Relaxed structures: BaCuInH6

Films of BaCuInH6 with (110) faces were cut to different thicknesses. Each has the bulk's composition, and bare surfaces. The in-plane lattice was held at the bulk's, and all atoms relaxed.

The (110) surface of BaCuInH6 (F-43m), 8.1 Å film, relaxed in PBEsol (GPAW):
27
Lattice="7.6763 0 0 0 5.428 0 0 0 20.903" pbc="T T F"
H 5.706 1.212 6.752
H 5.706 4.216 6.752
H 7.496 0 7.597
Ba 7.558 2.714 7.636
H 4.024 0 7.716
In 1.996 0 7.775
Cu 5.753 0 7.758
H 5.797 1.199 8.974
H 5.797 4.229 8.974
H 1.927 1.448 9.158
H 1.927 3.98 9.158
Ba 3.869 0 10.452
H 0.191 2.714 10.452
Cu 1.913 2.714 10.452
H 3.672 2.714 10.452
In 5.803 2.714 10.452
H 1.927 1.448 11.745
H 1.927 3.98 11.745
H 5.797 1.199 11.929
H 5.797 4.229 11.929
In 1.996 0 13.128
Cu 5.753 0 13.145
H 4.024 0 13.187
H 7.496 0 13.306
Ba 7.558 2.714 13.267
H 5.706 1.212 14.151
H 5.706 4.216 14.151

The (110) surface of BaCuInH6 (F-43m), 10.8 Å film, relaxed in PBEsol (GPAW):
36
Lattice="7.6763 0 0 0 5.428 0 0 0 23.6143" pbc="T T F"
H 5.74 1.123 6.655
H 5.74 4.305 6.655
In 2.009 0 7.735
H 4.026 0 7.728
Cu 5.749 0 7.733
H 7.506 0 7.66
Ba 7.548 2.714 7.653
H 5.741 1.176 8.869
H 5.741 4.252 8.869
H 1.933 1.437 9.123
H 1.933 3.991 9.123
H 0.2 2.714 10.384
Cu 1.918 2.714 10.38
H 3.65 2.714 10.435
Ba 3.864 0 10.475
In 5.766 2.714 10.485
H 1.929 1.428 11.722
H 1.929 4 11.722
H 5.767 1.286 11.892
H 5.767 4.142 11.892
In 1.928 0 13.13
Ba 0.026 2.714 13.139
H 4.039 0 13.231
Cu 5.756 0 13.234
H 7.488 0 13.179
H 5.771 1.277 14.491
H 5.771 4.15 14.491
H 1.903 1.538 14.746
H 1.903 3.89 14.746
H 0.188 2.714 15.887
Cu 1.911 2.714 15.881
In 5.847 2.714 15.88
Ba 3.71 0 15.961
H 3.668 2.714 15.954
H 1.902 1.591 16.959
H 1.902 3.837 16.959
